Relaxed point defects in SnRa2O4 (I4/mmm)

Each is one defect in a periodic cell, named by the atoms that it adds and removes. Nearby atoms may have rearranged, and its site needn't be the most stable one. Unless it was free, the lattice is the bulk crystal's, which may come from another functional.

O in place of one Ra atom (O37Ra17Sn9, charge -4), relaxed in r2SCAN:
63
Lattice="-6.3236 -6.3236 -6.8681 -6.3236 6.3236 -6.8681 6.3236 -6.3236 -6.8681" pbc="T T T"
O -6.027 -6.336 -18.727
O -4.075 -8.566 -15.799
O -4.075 -4.1 -15.798
Ra -10.528 -2.117 -15.761
Ra -2.1 -10.54 -15.717
Ra -2.135 -6.333 -15.723
O -8.523 -3.812 -15.703
Ra -6.314 -2.175 -15.73
Ra -2.1 -2.13 -15.716
Sn -4.206 -8.431 -13.752
Sn -4.206 -4.236 -13.752
O -2.077 -8.396 -13.736
O -4.128 -6.334 -13.71
O -0.022 -6.334 -13.67
O -2.078 -4.274 -13.734
Sn -8.399 -4.215 -13.734
O -6.303 -4.13 -13.677
O -4.195 -2.113 -13.72
Sn -8.414 -0.008 -13.736
Sn -4.215 -0.011 -13.736
O -2.094 -0.009 -13.725
O -8.422 -2.074 -13.569
Ra -6.311 -6.334 -11.855
O -4.223 -8.404 -11.674
Ra -2.1 -6.333 -11.73
O -4.225 -4.267 -11.674
Ra -10.572 -2.052 -11.68
Ra -6.295 -2.099 -11.71
O -4.513 -0.01 -11.735
O 0.057 -8.443 -11.65
O 0.058 -4.223 -11.649
Ra -1.979 -1.974 -11.556
O -8.442 -0.007 -11.632
Ra -1.981 1.958 -11.558
O -2.049 -0.009 -10.232
O -2.066 -6.332 -8.961
O 2.163 -6.335 -8.94
Ra -4.205 -4.223 -8.893
Ra 0.009 -4.167 -8.861
O -6.323 -2.116 -8.934
Ra -4.041 -0.009 -8.926
O -6.324 2.095 -8.933
O -2.199 -2.526 -8.836
Sn -6.287 -6.333 -6.954
O -4.163 -6.331 -7.045
O -0.012 -6.334 -6.984
O -6.295 -4.211 -6.927
O 2.128 -4.231 -6.852
Sn -6.304 -2.111 -6.861
Sn -2.075 -2.124 -6.866
Sn -6.305 2.092 -6.86
O -6.296 4.191 -6.93
O 0.021 -2.212 -6.81
O -4.209 -2.134 -6.819
O -2.163 -0.008 -6.801
O -4.21 2.117 -6.821
O -2.098 -4.266 -6.703
Ra -4.198 -0.008 -4.869
Ra -4.249 -4.289 -4.812
Ra 0.027 -4.242 -4.843
O -2.087 -2.08 -4.783
O -2.087 2.062 -4.782
O -0.047 -0.01 -2.133

O in place of one Ra atom (O37Ra17Sn9, charge -1, atomic moments summing to 0.8 μB), loosely relaxed in r2SCAN:
63
Lattice="-6.3236 -6.3236 -6.8681 -6.3236 6.3236 -6.8681 6.3236 -6.3236 -6.8681" pbc="T T T"
O -6.305 -6.294 -18.698
Ra -2.104 -10.513 -15.751
O -4.107 -4.104 -15.811
Ra -2.175 -6.319 -15.733
Ra -6.325 -2.17 -15.733
Ra -10.52 -2.098 -15.75
Ra -2.123 -2.119 -15.742
Sn -4.252 -4.246 -13.784
O -2.087 -8.431 -13.71
O -4.132 -6.326 -13.686
Sn -8.418 -4.226 -13.746
O -2.094 -4.219 -13.737
O -6.332 -4.125 -13.687
O -8.438 -2.08 -13.707
O -4.226 -2.088 -13.739
Ra -6.291 -6.285 -11.831
Ra -2.082 -2.08 -11.844
O -4.212 -8.422 -11.672
O 0.071 -8.449 -11.691
Ra -2.092 -6.326 -11.734
O -8.428 -4.213 -11.672
O -4.212 -4.206 -11.697
O -0.007 -4.184 -11.671
Ra -6.334 -2.09 -11.732
O -4.186 -0.006 -11.667
O -8.456 0.078 -11.689
O -1.091 -1.242 -9.394
O -6.29 -6.283 -9.011
O -2.076 -6.294 -8.95
O -6.301 -2.069 -8.953
O 2.068 -6.284 -8.944
Ra -4.252 -4.246 -8.899
Ra 0.077 -4.207 -8.862
O 2.212 -2.24 -8.913
O -2.076 -2.07 -8.941
Ra -4.205 0.079 -8.857
O -6.288 2.075 -8.946
O -2.248 2.221 -8.914
Sn -6.312 -6.304 -6.965
O -2.116 -4.152 -6.959
O -4.158 -2.11 -6.964
O -4.196 -6.295 -6.941
Sn -2.105 -6.308 -6.887
Sn 2.105 -6.315 -6.876
O 4.213 -6.316 -6.939
O -6.302 -4.188 -6.942
Sn -6.313 -2.097 -6.889
Sn 2.089 -2.09 -6.878
O -6.303 0.003 -6.853
Sn -6.32 2.11 -6.879
O -6.322 4.219 -6.938
O -0.003 -6.298 -6.849
O 2.119 -4.225 -6.83
O -0.035 -2.205 -6.763
O -2.203 -0.027 -6.776
O -4.229 2.125 -6.829
Sn -2.089 -2.081 -6.691
Ra -4.302 -4.295 -4.799
Ra 4.289 -4.289 -4.816
Ra 0.036 -4.238 -4.838
Ra -4.243 0.039 -4.839
Ra -4.305 4.298 -4.808
O -2.148 -2.134 -4.676

O in place of one Ra atom (O37Ra17Sn9, charge -3, atomic moments summing to 0.8 μB), loosely relaxed in r2SCAN:
63
Lattice="-6.3236 -6.3236 -6.8681 -6.3236 6.3236 -6.8681 6.3236 -6.3236 -6.8681" pbc="T T T"
O -6.11 -6.333 -18.658
O -4.068 -8.567 -15.797
O -4.067 -4.098 -15.797
Ra -2.086 -10.548 -15.731
Ra -2.145 -6.334 -15.725
O -8.487 -3.923 -15.735
Ra -6.298 -2.171 -15.715
Ra -10.509 -2.124 -15.736
Ra -2.085 -2.118 -15.731
Sn -4.208 -8.422 -13.759
Sn -4.209 -4.245 -13.759
O -2.07 -8.406 -13.73
O -4.118 -6.333 -13.701
O -0.015 -6.334 -13.663
O -2.07 -4.262 -13.729
Sn -8.385 -4.225 -13.74
O -6.29 -4.134 -13.669
O -4.171 -2.111 -13.706
Sn -8.403 -0.008 -13.723
Sn -4.187 -0.01 -13.726
O -8.414 -2.085 -13.614
Ra -6.297 -6.332 -11.837
Ra -1.998 -10.512 -11.663
O -4.189 -8.413 -11.674
Ra -2.091 -6.334 -11.72
O -4.189 -4.254 -11.674
Ra -2 -2.157 -11.663
Ra -10.568 -2.054 -11.672
Ra -6.291 -2.107 -11.709
O -4.456 -0.01 -11.693
O 0.055 -8.437 -11.645
O 0.054 -4.23 -11.644
O -8.43 -0.009 -11.633
O -2.493 -0.012 -10.581
O -2.06 -6.332 -8.941
O 2.149 -6.332 -8.93
Ra -4.184 -4.22 -8.868
O -2.164 -2.418 -8.866
O -6.307 -2.1 -8.922
O -6.309 2.08 -8.922
Ra 0.023 -4.17 -8.847
Ra -4.184 -0.009 -8.805
O -4.167 -6.334 -6.973
Sn -6.294 -6.334 -6.909
O 0.015 -6.332 -6.919
O 4.235 -6.333 -6.877
O -6.295 -4.209 -6.909
Sn -6.296 -2.111 -6.854
Sn -2.061 -2.114 -6.872
Sn -6.296 2.091 -6.853
O -6.296 4.189 -6.909
O 2.152 -4.232 -6.837
O 0.034 -2.208 -6.801
O -4.201 -2.136 -6.813
O -2.157 -0.008 -6.824
O -4.202 2.118 -6.813
O -2.091 -4.256 -6.746
Ra -4.242 -4.288 -4.805
Ra 0.032 -4.234 -4.84
O -2.072 -2.08 -4.79
Ra -4.183 -0.008 -4.842
O -2.071 2.064 -4.79
O -0.005 -0.01 -2.098

O in place of one Sn atom (O37Ra18Sn8, charge -2), loosely relaxed in r2SCAN:
63
Lattice="-6.3236 -6.3236 -6.8681 -6.3236 6.3236 -6.8681 6.3236 -6.3236 -6.8681" pbc="T T T"
O -4.198 -4.245 -15.872
O -4.206 -8.397 -15.822
Ra -2.102 -6.301 -15.759
Ra -6.324 -2.098 -15.812
Ra -10.612 -1.914 -15.702
Ra -1.969 -1.902 -15.67
O -6.319 -4.242 -13.854
Sn -4.202 -8.43 -13.766
O -4.172 -6.304 -13.8
Sn -8.422 -4.22 -13.816
Sn -4.216 -4.198 -13.811
O -8.341 -2.135 -13.783
O -4.306 -2.119 -13.774
O -0.014 -10.386 -13.653
O -2.122 -8.398 -13.746
Sn -0.009 -8.391 -13.732
Sn 0.005 -4.251 -13.669
O -2.089 -4.122 -13.729
O -10.34 -0.003 -13.676
O -0.298 -0.837 -12.911
Ra -6.323 -6.308 -11.863
O -4.193 -8.43 -11.701
O -0.017 -8.29 -11.652
Ra -2.156 -6.331 -11.715
O -8.397 -4.239 -11.74
O -4.231 -4.218 -11.734
Ra -6.323 -2.161 -11.724
Ra -10.308 -2.147 -11.699
Ra -2.312 -2.136 -11.681
O -0.015 -4.273 -11.645
O -8.283 -0.018 -11.627
O -4.351 -0.013 -11.639
O 0.08 -0.6 -11.493
O -2.038 -6.3 -8.978
O 1.987 -6.303 -8.995
O -2.14 -2.09 -8.953
O -6.326 -2.045 -8.956
O -2.12 2.066 -9.013
Ra -0.017 -4.181 -8.914
Ra -4.233 0.012 -8.889
Ra 4.392 -4.392 -8.776
Ra 0 -0.041 -8.848
O -6.313 2.277 -8.836
Ra -4.43 -4.426 -8.749
Sn -2.047 -6.314 -6.874
O -0.018 -6.293 -6.89
Sn 2.008 -6.307 -6.891
O 3.97 -6.275 -6.885
O 2.022 -4.178 -6.864
O -4.219 -2.072 -6.863
Sn -2.139 -2.114 -6.892
O -0.009 -2.078 -6.923
O -6.341 0.025 -6.917
O -2.139 0.002 -6.944
O -4.218 2.126 -6.863
O -2.064 -4.186 -6.849
O -6.022 4.275 -6.667
Ra -4.273 -4.313 -4.976
Ra 4.236 -4.291 -4.994
Ra -0.012 -4.151 -4.829
O -2.132 -2.101 -4.82
Ra -4.172 -0.016 -4.845
O -0.007 -0.035 -2.491

O in place of one Sn atom (O37Ra18Sn8, charge -4), relaxed in r2SCAN:
63
Lattice="-6.3236 -6.3236 -6.8681 -6.3236 6.3236 -6.8681 6.3236 -6.3236 -6.8681" pbc="T T T"
O -6.336 -6.272 -17.777
Ra -2.158 -6.326 -15.81
O -4.231 -4.237 -15.803
Ra -6.323 -2.166 -15.813
Ra -1.951 -10.695 -15.705
Ra -10.687 -1.957 -15.707
Ra -1.956 -1.961 -15.707
O -2.112 -8.399 -13.768
O -2.111 -4.254 -13.765
O -8.396 -2.116 -13.765
O -4.248 -2.116 -13.766
O -4.156 -6.326 -13.706
O 0.002 -6.327 -13.727
O -6.322 -4.159 -13.705
Sn -4.181 -4.187 -13.742
O -6.322 -0.003 -13.725
O 0.01 -0.043 -12.363
Ra -1.926 -1.936 -11.895
O 0.001 -8.376 -11.681
Ra -2.117 -6.325 -11.727
O 0.002 -4.263 -11.683
O -4.192 -4.193 -11.683
Ra -6.323 -2.118 -11.728
O -8.382 -0.004 -11.682
O -4.263 -0.003 -11.682
O -6.325 -6.321 -9.407
O -1.943 -6.325 -9.018
O 1.951 -6.326 -9.018
O -6.32 -1.961 -9.016
O -6.32 1.938 -9.021
Ra 0.002 -4.166 -8.939
O -2.088 -2.093 -8.937
O 2.091 -2.092 -8.939
Ra -4.161 -0.003 -8.942
O -2.09 2.087 -8.934
Ra -4.367 -4.373 -8.839
Ra 0.002 -0.003 -8.562
O -4.015 -6.326 -6.991
O 4.019 -6.326 -6.987
O -6.322 -4.023 -6.977
O -6.321 4.012 -7
Sn -2.045 -6.327 -6.922
Sn 2.049 -6.327 -6.922
O -2.071 -4.213 -6.897
O 2.075 -4.213 -6.898
Sn -6.322 -2.051 -6.92
O -4.208 -2.076 -6.897
Sn -2.137 -2.143 -6.875
Sn 2.141 -2.142 -6.877
Sn -6.321 2.043 -6.925
O -4.209 2.071 -6.896
Sn -2.139 2.138 -6.873
O 0.002 -2.168 -6.84
O -2.165 -0.002 -6.837
Ra -4.39 -4.397 -5.03
Ra 4.391 -4.392 -5.029
Ra 0.003 -0.004 -4.984
Ra -4.39 4.387 -5.024
Ra 0.001 -4.209 -4.861
Ra -4.205 -0.002 -4.861
O -2.128 -2.132 -4.815
O 2.132 -2.136 -4.816
O -2.128 2.129 -4.813

O in place of one Sn atom (O37Ra18Sn8, charge -1, atomic moments summing to 0.9 μB), loosely relaxed in r2SCAN:
63
Lattice="-6.3236 -6.3236 -6.8681 -6.3236 6.3236 -6.8681 6.3236 -6.3236 -6.8681" pbc="T T T"
O -4.205 -8.4 -15.815
Ra -2.119 -6.307 -15.754
O -4.2 -4.245 -15.847
Ra -6.328 -2.127 -15.802
Ra -10.522 -2.019 -15.669
Ra -2.102 -2.026 -15.676
O -4.216 -6.313 -13.756
O -6.321 -4.296 -13.789
Sn -4.226 -4.214 -13.775
O -8.338 -2.147 -13.767
O -4.302 -2.134 -13.769
O -0.013 -10.406 -13.742
Sn -4.214 -8.428 -13.749
O -2.132 -8.4 -13.746
Sn -0.002 -4.248 -13.673
O -2.105 -4.149 -13.725
O -0.264 -0.744 -12.915
Ra -6.325 -6.316 -11.837
O -4.215 -8.416 -11.676
O -0.017 -8.356 -11.666
Ra -2.124 -6.341 -11.716
O -4.241 -4.227 -11.694
Ra -10.339 -2.143 -11.726
Ra -6.32 -2.117 -11.726
Ra -2.255 -2.118 -11.728
O -4.281 -0.009 -11.657
O -0.015 -4.24 -11.65
O -8.339 -0.01 -11.636
O 0.104 -0.535 -11.504
O -2.002 -6.312 -8.985
O 1.942 -6.321 -9.012
O -6.326 -2.016 -8.971
O -2.117 2.066 -8.986
Ra -0.01 -4.186 -8.916
O -2.139 -2.091 -8.95
Ra -4.217 0.013 -8.888
Ra 0.002 -0.045 -8.852
Ra -4.301 -4.301 -8.761
Ra 4.282 -4.282 -8.78
O -6.321 2.299 -8.834
O 3.99 -6.283 -6.991
O -4.027 -6.323 -6.888
Sn -2.048 -6.319 -6.882
O -0.012 -6.296 -6.858
Sn 2.021 -6.313 -6.908
O -2.062 -4.181 -6.855
O 2.029 -4.177 -6.869
Sn -6.332 -2.076 -6.88
O -4.208 -2.077 -6.87
Sn -2.127 -2.108 -6.875
O -0.009 -2.042 -6.886
O -6.336 0.023 -6.908
O -2.105 -0.001 -6.903
O -4.217 2.126 -6.856
Sn -2.095 2.094 -6.912
O -6.084 4.321 -6.693
Ra -4.298 -4.343 -5.015
Ra 4.251 -4.309 -5.028
Ra -0.005 -4.183 -4.835
O -2.109 -2.081 -4.799
Ra -4.212 -0.025 -4.849
O -2.065 2.064 -4.834
O -0.004 -0.015 -2.47

O in place of one Sn atom (O37Ra18Sn8, charge -3, atomic moments summing to 0.9 μB), loosely relaxed in r2SCAN:
63
Lattice="-6.3236 -6.3236 -6.8681 -6.3236 6.3236 -6.8681 6.3236 -6.3236 -6.8681" pbc="T T T"
O -6.372 -6.272 -18.036
Ra -2.134 -6.319 -15.807
O -8.393 -4.247 -15.841
O -4.236 -4.234 -15.83
Ra -6.311 -2.137 -15.795
Ra -1.93 -10.713 -15.667
Ra -1.931 -1.941 -15.674
O -2.128 -8.378 -13.78
O -2.114 -4.259 -13.764
Sn -4.189 -4.196 -13.765
O -8.389 -2.13 -13.77
O -4.233 -2.118 -13.754
O -4.192 -6.325 -13.748
O -6.318 -4.187 -13.744
O -10.359 -0.024 -13.73
O -0.01 -0.031 -12.548
Ra -2.007 -2.041 -11.869
Ra -2.088 -10.538 -11.839
O -0.014 -8.339 -11.666
Ra -2.136 -6.316 -11.723
O 0.017 -4.307 -11.669
O -4.187 -4.193 -11.698
Ra -6.312 -2.136 -11.721
O -8.339 -0.017 -11.663
O -4.305 0.013 -11.663
O -2.017 -6.325 -8.983
O 2.028 -6.331 -8.979
O -2.081 -2.096 -8.962
O 2.069 -2.079 -8.979
O -6.317 -1.988 -9.001
O -6.321 1.973 -9.005
Ra -0.007 -4.197 -8.926
Ra -4.181 -0.012 -8.938
Ra -4.389 -4.39 -8.804
Ra -4.384 4.38 -8.803
Ra 0.003 -0.003 -8.668
Sn -2.053 -6.333 -6.89
O 0.004 -6.328 -6.887
Sn 2.06 -6.32 -6.887
O 4.046 -6.305 -6.859
O -2.082 -4.212 -6.89
O 2.069 -4.199 -6.907
O -6.338 -4.014 -6.898
O -4.203 -2.073 -6.892
Sn -2.128 -2.134 -6.897
O 0 -2.141 -6.879
Sn 2.123 -2.125 -6.91
Sn -6.327 -2.044 -6.906
O -6.32 -0.004 -6.876
O -2.126 -0.005 -6.878
Sn -6.313 2.035 -6.911
O -4.19 2.049 -6.906
Sn -2.119 2.119 -6.905
O -6.301 4.003 -6.915
Ra -4.313 -4.29 -5.003
Ra 0.003 -0.003 -4.98
Ra -4.242 4.218 -4.978
Ra -0.009 -4.192 -4.855
Ra -4.183 -0.012 -4.853
O -2.131 -2.137 -4.83
O 2.142 -2.141 -4.839
O -2.139 2.139 -4.834
O 0.002 -0.002 -2.508

O in place of one Sn atom (O37Ra18Sn8, charge +1, atomic moments summing to 0.8 μB), loosely relaxed in r2SCAN:
63
Lattice="-6.3236 -6.3236 -6.8681 -6.3236 6.3236 -6.8681 6.3236 -6.3236 -6.8681" pbc="T T T"
O -6.345 -5.899 -19.953
O -6.316 -6.014 -18.551
O -4.206 -8.403 -15.844
Ra -2.132 -6.325 -15.77
O -4.209 -4.247 -15.826
Ra -6.315 -2.141 -15.778
Ra -6.324 -6.309 -15.715
Ra -2.028 -2.024 -15.642
O -4.209 -6.333 -13.766
O -6.323 -4.275 -13.761
Sn -4.205 -4.218 -13.756
O -2.088 -8.495 -13.731
Sn 0 -8.336 -13.703
O -2.116 -4.252 -13.746
O 0.019 -2.24 -13.696
O -8.383 -2.136 -13.744
O -4.258 -2.138 -13.739
Sn -8.348 -0.005 -13.73
O -6.317 -0.028 -13.746
O 0.011 -10.893 -13.5
Ra -10.551 -2.076 -11.841
Ra -2.097 -2.063 -11.84
O 0.001 -8.504 -11.701
O -4.213 -8.415 -11.694
Ra -2.156 -6.308 -11.725
O 0.005 -4.259 -11.682
O -4.201 -4.231 -11.684
Ra -6.318 -2.154 -11.708
O -8.36 0 -11.645
O -4.293 -0.001 -11.649
O -6.319 -6.295 -9.335
O -2.061 -6.333 -8.961
O 2.025 -6.333 -8.973
O -2.12 -2.081 -8.97
O -6.318 2.063 -8.961
O -2.122 2.082 -8.958
Ra -4.203 -4.27 -8.855
Ra 0.009 -4.188 -8.919
Ra -4.186 -0.002 -8.902
Ra 4.202 -4.297 -8.836
O -6.321 -2.342 -8.823
Ra -4.301 4.275 -8.788
O -4.029 -6.331 -6.93
Sn 2.052 -6.327 -6.877
O 4.052 -6.317 -6.89
O -2.029 -4.193 -6.887
O 2.032 -4.189 -6.887
O -4.235 -2.176 -6.862
Sn -2.098 -2.108 -6.903
Sn 2.102 -2.109 -6.904
O 0.003 -2.038 -6.915
O -6.323 0 -6.898
O -2.106 -0.008 -6.897
Sn -6.323 2.068 -6.893
O -4.203 2.072 -6.881
Sn -2.115 2.105 -6.889
Ra -0.001 -0.008 -4.968
Ra 4.055 -4.187 -4.853
Ra -4.049 -4.17 -4.844
Ra 0.008 -4.188 -4.845
O -2.107 -2.094 -4.826
Ra -4.168 0.014 -4.847
O -2.129 2.102 -4.817

Ra in place of one O atom (O35Ra19Sn9, charge +2), relaxed in r2SCAN:
63
Lattice="-6.3236 -6.3236 -6.8681 -6.3236 6.3236 -6.8681 6.3236 -6.3236 -6.8681" pbc="T T T"
Sn -6.313 -6.324 -20.369
O -4.196 -8.428 -15.852
O -8.389 -4.185 -15.943
O -4.197 -4.22 -15.852
Ra -2.091 -6.324 -15.82
Ra -2.056 -10.587 -15.706
Ra -6.255 -2.066 -15.748
Ra -2.057 -2.061 -15.706
Ra -10.585 -2.043 -15.707
Ra -5.93 -6.324 -15.585
Sn -8.4 -4.245 -13.85
O -2.104 -8.309 -13.834
O -6.3 -4.258 -13.806
O -2.104 -4.339 -13.834
Sn -4.222 -4.22 -13.792
O -8.39 -2.143 -13.799
O -0.012 -10.439 -13.693
O -4.179 -6.324 -13.743
O -0.028 -6.324 -13.743
O -0.012 -2.209 -13.695
O -4.174 -2.144 -13.703
Sn -4.2 -0.001 -13.674
O -2.18 0 -13.353
Ra -2.106 -9.843 -11.807
Ra -2.103 -2.803 -11.808
Ra -10.395 -2.203 -11.787
Ra -6.334 -2.14 -11.756
O -4.237 -8.334 -11.716
O 0.05 -8.318 -11.704
Ra -2.092 -6.323 -11.749
O -4.237 -4.313 -11.716
O 0.052 -4.329 -11.704
O -8.369 0 -11.717
O -4.417 0 -11.587
Ra -2.102 -0.001 -10.609
O -2.066 -2.14 -9.074
O -2.053 -6.324 -8.991
O -6.324 -2.089 -8.973
O -6.322 2.088 -8.973
O 2.236 -6.323 -8.879
Ra 0.068 -4.258 -8.88
Ra -4.262 -4.282 -8.839
Ra -4.576 -0.002 -8.751
O -2.058 0 -7.101
Sn -2.075 -2.078 -6.982
O -4.119 -6.323 -6.887
Sn -2.058 -6.324 -6.915
O 0.043 -6.324 -6.924
O -2.065 -4.181 -6.932
Sn -6.278 -2.085 -6.913
O -4.179 -2.086 -6.933
O 0.024 -2.065 -6.939
Sn 2.101 -2.103 -6.924
Sn -6.279 2.084 -6.913
O -4.179 2.086 -6.933
O 2.151 -4.18 -6.836
Ra -0.007 -4.183 -4.888
Ra -4.068 -4.119 -4.919
O -2.088 -2.049 -4.892
Ra -4.147 0 -4.857
O -2.09 2.051 -4.892
Ra -0.023 0 -4.846
O -0.084 -0.001 -1.865

Ra in place of one O atom (O35Ra19Sn9, charge +4), loosely relaxed in r2SCAN:
63
Lattice="-6.3236 -6.3236 -6.8681 -6.3236 6.3236 -6.8681 6.3236 -6.3236 -6.8681" pbc="T T T"
Ra -2.08 -6.323 -15.791
O -4.23 -4.207 -15.843
Ra -2.153 -2.142 -15.764
Ra -10.524 -2.094 -15.717
Ra -6.249 -2.057 -15.73
Ra -6.191 -6.325 -15.406
O -2.103 -8.356 -13.796
O -4.161 -6.324 -13.795
O -2.103 -4.29 -13.797
O -6.33 -4.197 -13.763
Sn -4.242 -4.229 -13.804
O -8.406 -2.112 -13.818
O -4.164 -2.135 -13.663
O -10.578 0 -13.707
O -6.252 0 -13.654
Sn -4.151 0 -13.706
O -0.066 -10.729 -13.363
O -0.066 -1.919 -13.364
Ra -2.07 -6.32 -11.794
O -0.002 -8.358 -11.715
O -4.32 -8.27 -11.728
O -4.321 -4.376 -11.728
O -0.001 -4.288 -11.714
O -8.461 -4.163 -11.72
Ra -10.404 -2.178 -11.734
Ra -6.349 -2.146 -11.74
O -8.439 0 -11.72
Ra -2.332 -9.747 -11.598
Ra -2.334 -2.9 -11.601
O -3.906 -0.001 -11.648
Ra -1.429 0.003 -11.296
O -6.252 -6.324 -9.143
O -2.088 -6.324 -8.952
O 2.094 -2.117 -8.975
O -2.06 -1.995 -9.02
O -2.06 1.993 -9.019
O 2.147 -6.324 -8.889
Ra 0.074 -4.266 -8.862
Ra 4.171 -4.183 -8.894
O -6.311 -2.304 -8.898
Ra -4.249 0 -8.853
O -6.311 2.303 -8.898
Ra -4.2 -4.23 -8.85
Sn -6.277 -6.324 -7.199
O -6.286 0 -6.969
Sn -2.059 -6.324 -6.894
O 4.302 -6.325 -6.918
O -2.083 -4.212 -6.95
O -4.209 -2.163 -6.916
Sn -6.294 -2.103 -6.883
Sn -2.106 -2.108 -6.919
O -0.006 -2.128 -6.896
Sn 2.081 -2.095 -6.936
O -2.128 -0.001 -6.872
Sn -6.294 2.102 -6.883
Sn -2.106 2.106 -6.918
O -4.209 2.162 -6.916
O 2.161 -4.188 -6.794
Ra -0.024 -4.177 -4.871
Ra -4.081 -4.145 -4.866
O -2.138 -2.161 -4.853
Ra -4.18 0 -4.863
Ra -0.041 -0.001 -4.863

Ra in place of one O atom (O35Ra19Sn9, charge +3, atomic moments summing to 0.6 μB), loosely relaxed in r2SCAN:
63
Lattice="-6.3236 -6.3236 -6.8681 -6.3236 6.3236 -6.8681 6.3236 -6.3236 -6.8681" pbc="T T T"
O -8.401 -4.095 -15.941
Ra -2.092 -10.543 -15.772
O -4.168 -8.442 -15.832
Ra -2.094 -6.324 -15.796
O -4.168 -4.205 -15.831
Ra -2.092 -2.105 -15.772
Ra -10.545 -2.07 -15.741
Ra -6.263 -2.057 -15.737
Ra -5.82 -6.324 -15.592
O -2.09 -8.335 -13.818
O -6.293 -4.251 -13.817
O -2.089 -4.312 -13.818
Sn -4.209 -4.205 -13.771
O -8.406 -2.132 -13.767
O 0 -10.527 -13.664
O -4.138 -6.324 -13.723
O -0.047 -6.324 -13.722
O -4.157 -2.123 -13.701
O 0 -2.121 -13.666
O -10.548 0 -13.694
Sn -0.013 0 -13.727
Sn -4.164 0 -13.65
O -2.07 -0.001 -13.262
Ra -2.113 -9.925 -11.834
Ra -2.113 -2.722 -11.835
Ra -10.405 -2.204 -11.788
Ra -6.334 -2.141 -11.768
O -4.233 -8.36 -11.711
O 0.056 -8.366 -11.702
Ra -2.086 -6.323 -11.738
O -4.232 -4.287 -11.711
O 0.056 -4.28 -11.703
O -8.409 0 -11.705
O -4.355 0 -11.579
Ra -2.087 0 -10.406
O -2.078 -2.229 -9.073
O -2.115 -6.324 -8.943
Ra -4.221 -4.254 -8.873
Ra 0.06 -4.267 -8.869
O -6.339 -2.138 -8.943
O -6.339 2.137 -8.943
O 2.293 -6.323 -8.841
Ra -4.679 -0.001 -8.764
O -2.071 0 -7.265
Sn -2.081 -2.076 -6.997
Sn -2.081 2.076 -6.997
Sn -2.074 -6.324 -6.889
O 0.048 -6.324 -6.9
O -2.082 -4.192 -6.899
Sn -6.286 -2.114 -6.891
O -4.196 -2.089 -6.941
O 0.031 -2.073 -6.95
Sn 2.115 -2.119 -6.903
Sn -6.286 2.113 -6.891
O -4.196 2.088 -6.941
O 2.167 -4.201 -6.832
Ra -0.011 -4.183 -4.9
Ra -4.081 -4.12 -4.919
O -2.101 -2.015 -4.922
Ra -4.163 0 -4.87
Ra -0.014 0 -4.859
O -2.101 2.015 -4.922
O -0.119 0 -2.02

Sn in place of one O atom (O35Ra18Sn10, charge +2), loosely relaxed in r2SCAN:
63
Lattice="-6.3236 -6.3236 -6.8681 -6.3236 6.3236 -6.8681 6.3236 -6.3236 -6.8681" pbc="T T T"
O -4.234 -4.228 -15.855
Ra -2.15 -10.491 -15.764
Ra -2.091 -6.288 -15.761
Ra -10.482 -2.155 -15.771
Ra -6.277 -2.09 -15.755
Ra -2.116 -2.115 -15.684
Sn -4.203 -8.437 -13.759
O -2.089 -8.401 -13.783
O -4.222 -6.357 -13.783
Sn -4.276 -4.28 -13.805
O -6.352 -4.216 -13.78
O -8.396 -2.088 -13.777
O -2.159 -4.278 -13.715
Sn -8.438 -4.194 -13.749
Sn -0.014 -4.19 -13.651
O -4.229 -2.164 -13.696
Sn -4.181 -0.017 -13.646
O -0.101 -2.027 -13.379
O -2.036 -0.004 -13.435
Sn -0.632 -0.515 -11.862
Ra -2.197 -10.292 -11.708
O 0.001 -8.473 -11.737
O -4.172 -8.44 -11.683
Ra -2.088 -6.389 -11.738
O -4.394 -4.398 -11.711
O -8.45 -4.162 -11.678
Ra -10.331 -2.166 -11.714
Ra -6.363 -2.094 -11.735
O -8.47 0.005 -11.732
O -0.053 -4.267 -11.61
Ra -2.573 -2.678 -11.562
O -4.25 -0.04 -11.61
O -1.95 -6.286 -8.995
O 2.123 -2.137 -8.953
O -6.283 -1.959 -8.998
Ra 0.059 -4.207 -8.872
Ra -4.093 -4.096 -8.883
O -2.11 -2.121 -8.888
Ra -4.181 0.045 -8.888
O -2.139 2.131 -8.944
O 2.277 -6.335 -8.827
O -6.327 2.297 -8.826
Ra -0.031 -0.026 -8.671
Sn -6.064 -6.085 -7.244
O -4.071 -6.285 -7.127
O -6.254 -4.082 -7.132
Sn -2.012 -6.3 -6.932
O 0.058 -6.313 -6.856
O -2.074 -4.203 -6.864
O -4.195 -2.078 -6.864
Sn -6.292 -2.021 -6.939
O -6.299 0.052 -6.866
O 2.158 -4.216 -6.824
Sn -2.098 -2.103 -6.841
O 0.014 -2.12 -6.833
O -2.119 0.018 -6.833
O -4.225 2.182 -6.818
Ra -4.12 -4.123 -4.876
Ra -0.015 -0.015 -4.885
Ra 0.003 -4.213 -4.84
O -2.143 -2.147 -4.778
Ra -4.208 0.004 -4.844
O -0.046 -0.074 -2.266
